Relaxed structures from a DFT study of these cases:
- atomic H on the Al-terminated γ-TiAl(110) surface; indices of the four-atom cell, 1.5 H atoms/nm²
- subsurface interstitial H under the Al-terminated γ-TiAl(110) surface; indices of the four-atom cell, 1.5 H atoms/nm²
- inward diffusion of H at the Al-terminated γ-TiAl(110) surface; indices of the four-atom cell, 1.5 H atoms/nm²
- outward diffusion of H at the Al-terminated γ-TiAl(110) surface; indices of the four-atom cell, 1.5 H atoms/nm²
- the transition state for diffusion of H into the Al-terminated γ-TiAl(110) surface; indices of the four-atom cell, 1.5 H atoms/nm²

They can include metastable forms, forms that only their symmetry keeps from distorting, and reference structures, such as a clean host or a free molecule. Many lattices were held, and may come from another functional. Learned potentials proposed many of the starting structures, and made any amorphous part.

A slab (30 Al, 1 H and 24 Ti atoms), relaxed in rev-vdW-DF2 with the first 18 atoms held:
55
Lattice="8.5959 0 0 -2.7507 7.9604 0 0 0 24.7" pbc="T T F"
Al 4.298 0 5.5
Al -0.459 1.327 5.5
Al 3.381 2.654 5.5
Al -1.375 3.98 5.5
Al 2.464 5.307 5.5
Al -2.292 6.634 5.5
Ti 1.92 0.663 6.904
Ti 5.759 1.99 6.904
Ti 1.003 3.317 6.904
Ti 4.842 4.644 6.904
Ti 0.086 5.97 6.904
Ti 3.925 7.297 6.904
Al 4.298 0 8.307
Al -0.459 1.327 8.307
Al 3.381 2.654 8.307
Al -1.375 3.98 8.307
Al 2.464 5.307 8.307
Al -2.292 6.634 8.307
Ti 1.92 0.664 9.729
Ti 5.758 1.99 9.727
Ti 1.003 3.317 9.729
Ti 4.841 4.643 9.728
Ti 0.087 5.971 9.728
Ti 3.924 7.297 9.729
Al 4.298 0.001 11.116
Al 8.134 1.327 11.114
Al 3.382 2.655 11.115
Al 7.217 3.98 11.113
Al 2.465 5.31 11.115
Al 6.301 6.634 11.112
Ti 1.915 0.664 12.504
Ti 5.758 1.99 12.506
Ti 1.004 3.318 12.5
Ti 4.841 4.646 12.512
Ti 0.083 5.97 12.502
Ti 3.926 7.297 12.514
Al 4.303 0.001 13.923
Al 8.13 1.324 13.919
Al 3.388 2.658 13.922
Al 7.212 3.976 13.917
Al 2.463 5.308 13.925
Al -2.289 6.64 13.916
Ti 1.925 0.673 15.339
Ti 0.987 3.307 15.322
Ti 0.068 5.964 15.326
Ti 5.759 1.99 15.359
Ti 4.843 4.669 15.377
Ti 3.937 7.28 15.377
Al -0.442 1.337 16.658
Al 3.369 2.661 16.651
Al -1.36 3.982 16.658
Al 2.369 5.275 16.65
H 4.632 6.06 16.676
Al -2.183 6.677 16.69
Al 1.543 7.951 16.652

A slab (30 Al, 1 H and 24 Ti atoms), relaxed in rev-vdW-DF2 with the first 18 atoms held:
55
Lattice="8.5959 0 0 -2.7507 7.9604 0 0 0 24.7" pbc="T T F"
Al 4.298 0 5.5
Al -0.459 1.327 5.5
Al 3.381 2.654 5.5
Al -1.375 3.98 5.5
Al 2.464 5.307 5.5
Al -2.292 6.634 5.5
Ti 1.92 0.663 6.904
Ti 5.759 1.99 6.904
Ti 1.003 3.317 6.904
Ti 4.842 4.644 6.904
Ti 0.086 5.97 6.904
Ti 3.925 7.297 6.904
Al 4.298 0 8.307
Al -0.459 1.327 8.307
Al 3.381 2.654 8.307
Al -1.375 3.98 8.307
Al 2.464 5.307 8.307
Al -2.292 6.634 8.307
Ti 1.917 0.661 9.718
Ti 5.763 1.99 9.731
Ti 1 3.316 9.73
Ti 4.842 4.643 9.73
Ti 0.086 5.968 9.73
Ti 3.926 7.296 9.734
Al 4.302 0 11.11
Al -0.454 1.323 11.129
Al 3.383 2.652 11.108
Al 7.22 3.978 11.125
Al 2.465 5.306 11.112
Al -2.291 6.637 11.128
Ti 1.947 0.671 12.497
Ti 5.733 1.982 12.509
Ti 1.014 3.328 12.501
Ti 4.82 4.63 12.503
Ti 0.102 5.966 12.5
Ti 3.911 7.291 12.513
Al 8.084 1.381 13.932
Al 3.366 2.646 13.942
Al 7.221 3.977 13.929
Al 2.46 5.304 13.935
Al 6.298 6.554 13.928
Al 1.535 7.954 13.942
H 1.006 0.346 13.957
Ti 4.83 4.627 15.344
Ti 3.922 7.293 15.34
Ti 1.934 0.663 15.433
Ti 5.735 1.984 15.35
Ti 1.007 3.333 15.381
Ti 0.098 5.953 15.378
Al 8.119 1.318 16.666
Al 3.399 2.665 16.691
Al 7.206 3.969 16.661
Al 2.481 5.308 16.678
Al 6.286 6.619 16.664
Al 1.577 7.952 16.686

A slab (30 Al, 1 H and 24 Ti atoms), relaxed in rev-vdW-DF2 with the first 18 atoms held:
55
Lattice="8.5959 0 0 -2.7507 7.9604 0 0 0 24.7" pbc="T T F"
Al 4.298 0 5.5
Al -0.459 1.327 5.5
Al 3.381 2.654 5.5
Al -1.375 3.98 5.5
Al 2.464 5.307 5.5
Al -2.292 6.634 5.5
Ti 1.92 0.663 6.904
Ti 5.759 1.99 6.904
Ti 1.003 3.317 6.904
Ti 4.842 4.644 6.904
Ti 0.086 5.97 6.904
Ti 3.925 7.297 6.904
Al 4.298 0 8.307
Al -0.459 1.327 8.307
Al 3.381 2.654 8.307
Al -1.375 3.98 8.307
Al 2.464 5.307 8.307
Al -2.292 6.634 8.307
Ti 1.916 0.662 9.726
Ti 5.763 1.991 9.727
Ti 0.998 3.317 9.73
Ti 4.844 4.645 9.728
Ti 0.085 5.968 9.728
Ti 3.93 7.297 9.73
Al -0.458 1.326 11.123
Al 3.38 2.654 11.107
Al 7.218 3.977 11.12
Al 2.464 5.306 11.118
Al -2.29 6.636 11.12
Al 1.548 7.959 11.107
Ti 1.928 0.665 12.508
Ti 5.751 1.987 12.508
Ti 0.994 3.315 12.513
Ti 4.848 4.647 12.505
Ti 0.08 5.965 12.504
Ti 3.934 7.297 12.512
Al -0.458 1.326 13.946
Al 3.369 2.701 13.894
Al 7.213 3.965 13.934
Al 2.464 5.306 13.931
Al -2.284 6.647 13.934
Al 1.56 7.911 13.894
Ti 4.862 4.656 15.348
Ti 0.067 5.955 15.348
Ti 2.017 0.704 15.368
H 3.839 1.326 15.366
Ti 5.663 1.946 15.368
Ti 1.014 3.32 15.357
Ti 3.914 7.291 15.357
Al -0.458 1.325 16.648
Al 3.364 2.736 16.734
Al 7.221 3.955 16.659
Al 2.465 5.305 16.661
Al -2.293 6.655 16.659
Al 1.565 7.875 16.733

A slab (30 Al, 1 H and 24 Ti atoms), relaxed in rev-vdW-DF2 with the first 18 atoms held:
55
Lattice="8.5959 0 0 -2.7507 7.9604 0 0 0 24.7" pbc="T T F"
Al 4.298 0 5.5
Al -0.459 1.327 5.5
Al 3.381 2.654 5.5
Al -1.375 3.98 5.5
Al 2.464 5.307 5.5
Al -2.292 6.634 5.5
Ti 1.92 0.663 6.904
Ti 5.759 1.99 6.904
Ti 1.003 3.317 6.904
Ti 4.842 4.644 6.904
Ti 0.086 5.97 6.904
Ti 3.925 7.297 6.904
Al 4.298 0 8.307
Al -0.459 1.327 8.307
Al 3.381 2.654 8.307
Al -1.375 3.98 8.307
Al 2.464 5.307 8.307
Al -2.292 6.634 8.307
Ti 1.909 0.662 9.734
Ti 5.766 1.995 9.73
Ti 0.996 3.312 9.73
Ti 4.853 4.645 9.734
Ti 0.087 5.971 9.727
Ti 3.924 7.297 9.727
Al 4.283 0.046 11.074
Al 8.132 1.318 11.133
Al 3.381 2.654 11.116
Al -1.37 3.989 11.133
Al 2.479 5.261 11.074
Al -2.293 6.634 11.137
Ti 1.941 0.673 12.518
Ti 5.749 1.992 12.518
Ti 1.012 3.315 12.518
Ti 4.821 4.634 12.518
Ti 0.162 6.001 12.515
H 2.005 6.635 12.491
Ti 3.849 7.267 12.515
Al 8.13 1.317 13.929
Al 3.381 2.653 13.945
Al -1.369 3.99 13.929
Al -2.293 6.634 13.923
Al 4.284 0.043 13.99
Al 2.478 5.263 13.99
Ti 1.91 0.664 15.362
Ti 5.762 1.995 15.366
Ti 0.999 3.311 15.366
Ti 4.852 4.641 15.362
Ti 0.097 5.973 15.363
Ti 3.915 7.293 15.363
Al 4.297 0.003 16.701
Al 8.132 1.323 16.668
Al 3.379 2.652 16.686
Al -1.371 3.982 16.668
Al 2.465 5.303 16.702
Al -2.292 6.633 16.664

A slab (30 Al, 1 H and 24 Ti atoms), relaxed in rev-vdW-DF2 with the first 18 atoms held:
55
Lattice="8.5959 0 0 -2.7507 7.9604 0 0 0 24.7" pbc="T T F"
Al 4.298 0 5.5
Al -0.459 1.327 5.5
Al 3.381 2.654 5.5
Al -1.375 3.98 5.5
Al 2.464 5.307 5.5
Al -2.292 6.634 5.5
Ti 1.92 0.663 6.904
Ti 5.759 1.99 6.904
Ti 1.003 3.317 6.904
Ti 4.842 4.644 6.904
Ti 0.086 5.97 6.904
Ti 3.925 7.297 6.904
Al 4.298 0 8.307
Al -0.459 1.327 8.307
Al 3.381 2.654 8.307
Al -1.375 3.98 8.307
Al 2.464 5.307 8.307
Al -2.292 6.634 8.307
Ti 1.919 0.663 9.73
Ti 5.76 1.99 9.729
Ti 1.001 3.316 9.73
Ti 4.843 4.644 9.729
Ti 0.084 5.969 9.729
Ti 3.927 7.297 9.729
Al 4.3 0 11.115
Al 8.135 1.325 11.117
Al 3.383 2.654 11.116
Al 7.218 3.98 11.117
Al 2.466 5.307 11.113
Al 6.301 6.632 11.117
Ti 1.917 0.662 12.5
Ti 5.759 1.99 12.506
Ti 1.006 3.317 12.502
Ti 4.839 4.643 12.513
Ti 0.087 5.97 12.501
Ti 3.926 7.295 12.512
Al 4.305 0.004 13.918
Al 8.131 1.321 13.926
Al 3.386 2.656 13.922
Al 7.216 3.98 13.925
Al 2.459 5.3 13.916
Al -2.291 6.634 13.925
Ti 1.936 0.673 15.327
Ti 0.993 3.304 15.337
Ti 0.103 5.979 15.326
Ti 5.759 1.991 15.355
Ti 4.833 4.662 15.372
Ti 3.917 7.268 15.372
Al -2.205 6.665 16.649
Al -0.451 1.316 16.653
Al 3.366 2.648 16.659
Al -1.374 3.99 16.653
Al 2.361 5.263 16.682
H 4.169 5.893 16.673
Al 1.534 7.959 16.66

A slab (30 Al, 1 H and 24 Ti atoms), relaxed in rev-vdW-DF2 with the first 18 atoms held:
55
Lattice="8.5959 0 0 -2.7507 7.9604 0 0 0 24.7" pbc="T T F"
Al 4.298 0 5.5
Al -0.459 1.327 5.5
Al 3.381 2.654 5.5
Al -1.375 3.98 5.5
Al 2.464 5.307 5.5
Al -2.292 6.634 5.5
Ti 1.92 0.663 6.904
Ti 5.759 1.99 6.904
Ti 1.003 3.317 6.904
Ti 4.842 4.644 6.904
Ti 0.086 5.97 6.904
Ti 3.925 7.297 6.904
Al 4.298 0 8.307
Al -0.459 1.327 8.307
Al 3.381 2.654 8.307
Al -1.375 3.98 8.307
Al 2.464 5.307 8.307
Al -2.292 6.634 8.307
Ti 1.932 0.663 9.729
Ti 5.746 1.995 9.723
Ti 1.01 3.325 9.729
Ti 4.838 4.643 9.735
Ti 0.089 5.972 9.737
Ti 3.919 7.286 9.724
Al 4.302 0 11.122
Al -0.427 1.338 11.056
Al 3.372 2.659 11.121
Al 7.218 3.975 11.13
Al 2.458 5.301 11.124
Al 6.3 6.641 11.132
Ti 1.938 0.673 12.519
H 7.174 0.995 12.54
Ti 5.718 2.006 12.519
Ti 1.009 3.319 12.521
Ti 4.839 4.644 12.52
Ti 0.089 5.975 12.514
Ti 3.902 7.261 12.519
Al 4.302 0.002 13.947
Al 3.372 2.66 13.95
Al 7.218 3.972 13.937
Al 2.458 5.305 13.946
Al 6.297 6.645 13.934
Al -0.426 1.341 14.019
Ti 1.933 0.667 15.369
Ti 5.738 1.996 15.393
Ti 1.005 3.328 15.371
Ti 4.843 4.649 15.37
Ti 0.084 5.973 15.359
Ti 3.914 7.287 15.392
Al 8.135 1.33 16.71
Al 3.37 2.662 16.692
Al -1.374 3.987 16.677
Al 2.453 5.306 16.686
Al -2.287 6.639 16.676
Al 1.535 7.957 16.691

A slab (30 Al, 1 H and 24 Ti atoms), relaxed in rev-vdW-DF2 with the first 18 atoms held:
55
Lattice="8.5959 0 0 -2.7507 7.9604 0 0 0 24.7" pbc="T T F"
Al 4.298 0 5.5
Al -0.459 1.327 5.5
Al 3.381 2.654 5.5
Al -1.375 3.98 5.5
Al 2.464 5.307 5.5
Al -2.292 6.634 5.5
Ti 1.92 0.663 6.904
Ti 5.759 1.99 6.904
Ti 1.003 3.317 6.904
Ti 4.842 4.644 6.904
Ti 0.086 5.97 6.904
Ti 3.925 7.297 6.904
Al 4.298 0 8.307
Al -0.459 1.327 8.307
Al 3.381 2.654 8.307
Al -1.375 3.98 8.307
Al 2.464 5.307 8.307
Al -2.292 6.634 8.307
Ti 1.92 0.664 9.729
Ti 5.759 1.991 9.733
Ti 1.002 3.317 9.73
Ti 4.843 4.644 9.731
Ti 0.086 5.971 9.73
Ti 3.925 7.297 9.734
Al -0.457 1.329 11.118
Al 3.38 2.655 11.116
Al -1.374 3.981 11.116
Al 2.464 5.307 11.116
Al -2.291 6.633 11.116
Al 1.545 7.959 11.117
Ti 1.921 0.665 12.502
Ti 5.757 1.992 12.5
Ti 1.008 3.323 12.505
Ti 4.842 4.645 12.505
Ti 0.082 5.967 12.505
Ti 3.927 7.297 12.501
H 6.19 0.656 13.897
Al -0.395 1.352 13.93
Al 3.379 2.654 13.927
Al -1.374 3.98 13.926
Al 2.463 5.309 13.926
Al -2.29 6.637 13.927
Al 1.48 7.937 13.931
Ti 5.753 2.007 15.343
Ti 4.842 4.645 15.35
Ti 3.93 7.284 15.343
Ti 1.92 0.666 15.364
Ti 1.006 3.325 15.359
Ti 0.083 5.966 15.36
Al 4.306 0.003 16.662
Al 8.129 1.328 16.66
Al 3.385 2.658 16.666
Al 7.216 3.98 16.666
Al 2.469 5.311 16.667
Al 6.299 6.633 16.664
